Relaxed surfaces of GeTi2O6 (P42/mnm)

Miller indices refer to the conventional cell with roughly a = 4.5 Å, c = 8.8 Å. A slab's termination, or an adsorbate's site, needn't be the most stable one. Unless it was free, the lattice is the bulk crystal's, which may come from another functional.

A (110) slab (8 Ge, 48 O and 16 Ti atoms), relaxed in r2SCAN:
72
Lattice="6.4114 0 0 0 8.8069 0 0 0 26.8866" pbc="T T F"
O 0 0 7.17
O 0 2.978 7.33
O 0 5.829 7.33
Ti 0 1.441 8.264
Ti 0 7.366 8.264
Ge 0 4.403 8.442
O 2.022 1.408 8.459
O 4.39 1.408 8.459
O 1.977 4.403 8.465
O 4.434 4.403 8.465
O 2.022 7.399 8.459
O 4.39 7.399 8.459
Ge 3.206 0 8.808
Ti 3.206 2.938 8.797
Ti 3.206 5.869 8.797
O 0 0 9.744
O 0 3.02 9.803
O 0 5.787 9.803
O 3.206 0 10.597
O 3.206 2.996 10.588
O 3.206 5.811 10.588
Ge 0 0 11.544
Ti 0 2.943 11.626
Ti 0 5.864 11.626
O 1.234 1.414 11.787
O 5.177 1.414 11.787
O 1.296 4.403 11.814
O 5.115 4.403 11.814
O 1.234 7.393 11.787
O 5.177 7.393 11.787
Ge 3.206 4.403 11.923
Ti 3.206 1.441 12
Ti 3.206 7.366 12
O 3.206 2.968 13.074
O 3.206 5.839 13.074
O 3.206 0 13.163
O 0 0 13.723
O 0 2.968 13.813
O 0 5.839 13.813
Ti 0 1.441 14.887
Ti 0 7.366 14.887
Ge 0 4.403 14.964
O 1.972 1.414 15.1
O 4.44 1.414 15.1
O 1.909 4.403 15.073
O 4.502 4.403 15.073
O 1.972 7.393 15.1
O 4.44 7.393 15.1
Ge 3.206 0 15.343
Ti 3.206 2.943 15.26
Ti 3.206 5.864 15.26
O 0 0 16.289
O 0 2.996 16.298
O 0 5.811 16.298
O 3.206 0 17.143
O 3.206 3.02 17.083
O 3.206 5.787 17.083
Ge 0 0 18.078
Ti 0 2.938 18.09
Ti 0 5.869 18.09
O 1.184 1.408 18.428
O 5.227 1.408 18.428
O 1.228 4.403 18.421
Ge 3.206 4.403 18.444
O 5.183 4.403 18.421
O 1.184 7.399 18.428
O 5.227 7.399 18.428
Ti 3.206 1.441 18.622
Ti 3.206 7.366 18.622
O 3.206 2.978 19.556
O 3.206 5.829 19.556
O 3.206 0 19.716

A (100) slab (6 Ge, 36 O and 12 Ti atoms), relaxed in r2SCAN:
54
Lattice="4.5335 0 0 0 8.8069 0 0 0 27.8507" pbc="T T F"
O 0.63 1.41 7.343
O 0.676 4.403 7.252
O 0.63 7.397 7.343
Ti 0.174 2.942 8.232
Ti 0.174 5.865 8.232
Ge 0.098 0 8.353
O 3.521 4.403 9.037
O 3.53 1.386 9.07
O 3.53 7.421 9.07
O 1.37 2.979 9.634
O 1.37 5.828 9.634
O 1.316 0 9.696
Ti 2.366 1.454 10.53
Ge 2.342 4.403 10.453
Ti 2.366 7.353 10.53
O 3.213 0 11.434
O 3.168 2.985 11.353
O 3.168 5.822 11.353
O 0.894 1.425 11.945
O 0.949 4.403 11.857
O 0.894 7.381 11.945
Ge 0.058 0 12.83
Ti 0.085 2.948 12.78
Ti 0.085 5.859 12.78
O 3.676 1.42 13.665
O 3.647 4.403 13.668
O 3.676 7.387 13.665
O 1.38 0 14.183
O 1.409 2.983 14.186
O 1.409 5.824 14.186
Ge 2.324 4.403 15.021
Ti 2.352 1.456 15.071
Ti 2.352 7.351 15.071
O 3.161 2.978 15.906
O 3.161 5.829 15.906
O 3.216 0 15.993
O 0.947 4.403 16.417
O 0.901 1.419 16.498
O 0.901 7.388 16.498
Ti 0.099 2.95 17.321
Ti 0.099 5.857 17.321
Ge 0.076 0 17.397
O 3.637 1.424 18.216
O 3.583 4.403 18.155
O 3.637 7.383 18.216
O 1.254 0 18.814
O 1.264 3.017 18.781
O 1.264 5.79 18.781
Ge 2.364 4.403 19.498
Ti 2.441 1.462 19.619
Ti 2.441 7.345 19.619
O 2.896 2.994 20.508
O 2.896 5.813 20.508
O 2.942 0 20.599

A (201) slab (10 Ge, 60 O and 20 Ti atoms), relaxed in r2SCAN:
90
Lattice="4.5335 0 0 0 18.1879 0 0 0 26.338" pbc="T T F"
O 1.759 17.838 7.304
O 0.526 10.017 7.681
O 1.608 2.58 8.09
O 3.347 14.857 8.077
Ti 2.324 16.337 8.215
O 3.552 7.193 8.376
O 0.758 12.971 8.37
Ti 2.07 0.917 8.617
Ge 4.453 8.648 8.608
O 1.575 5.208 8.743
Ti 0.175 11.368 8.979
O 3.3 17.527 9.182
O 0.922 15.929 9.298
Ti 4.407 14.152 9.441
Ge 2.195 3.631 9.453
O 3.472 9.827 9.518
O 1.322 8.175 9.589
Ti 2.354 6.499 9.667
O 3.273 2.132 9.767
O 0.9 0.478 9.965
O 3.492 12.583 10.056
O 1.325 11.056 10.333
O 3.283 4.837 10.384
Ge 4.525 17.058 10.513
O 0.968 3.315 10.738
O 3.586 15.483 10.865
Ti 2.333 9.271 10.967
O 1.329 13.839 10.995
O 3.253 7.692 11.194
Ti 4.442 1.759 11.267
O 0.928 6.217 11.385
Ge 2.23 12.264 11.471
O 3.647 0.048 11.667
Ti 0.051 4.666 11.83
O 1.319 16.733 11.774
O 3.098 10.674 12.001
O 0.86 8.984 12.139
Ti 2.263 15.017 12.18
O 3.564 2.929 12.4
O 1.335 1.39 12.614
Ge 4.521 7.376 12.599
O 3.125 13.391 12.684
O 0.888 11.896 12.829
Ti 2.247 17.848 13.003
O 3.628 5.801 13.06
O 1.361 4.167 13.278
Ti 4.514 10.308 13.335
O 3.154 16.261 13.509
Ge 2.254 2.592 13.739
O 3.602 8.579 13.724
O 0.858 14.765 13.654
O 1.297 7.04 13.938
O 3.127 0.984 14.199
Ti 4.53 13.139 14.158
O 0.831 17.482 14.337
Ti 2.318 5.302 14.508
O 3.586 11.423 14.564
O 1.38 9.921 14.671
Ge 4.496 15.892 14.867
O 3.195 3.752 14.953
O 0.987 2.276 15.144
Ti 2.175 8.21 15.071
O 3.595 14.317 15.343
Ti 0.066 0.698 15.371
O 1.319 12.673 15.473
O 3.234 6.653 15.6
Ge 2.258 11.098 15.825
O 1.016 5.131 15.954
O 3.592 17.1 16.005
O 1.225 15.574 16.282
O 3.167 9.49 16.373
O 1.006 7.837 16.571
O 3.589 1.793 16.749
Ti 0.087 3.469 16.671
O 1.205 0.141 16.821
Ge 4.462 6.337 16.885
Ti 2.141 14.004 16.897
O 3.189 12.227 17.04
O 1.033 10.629 17.156
Ti 2.442 16.788 17.359
O 3.841 4.76 17.595
Ge 2.186 1.32 17.73
Ti 4.336 9.051 17.721
O 1.285 2.775 17.962
O 3.024 15.186 17.968
Ti 0.057 11.82 18.123
O 3.875 7.388 18.248
O 1.08 13.299 18.261
O 2.793 18.14 18.657
O 4.026 10.318 19.034
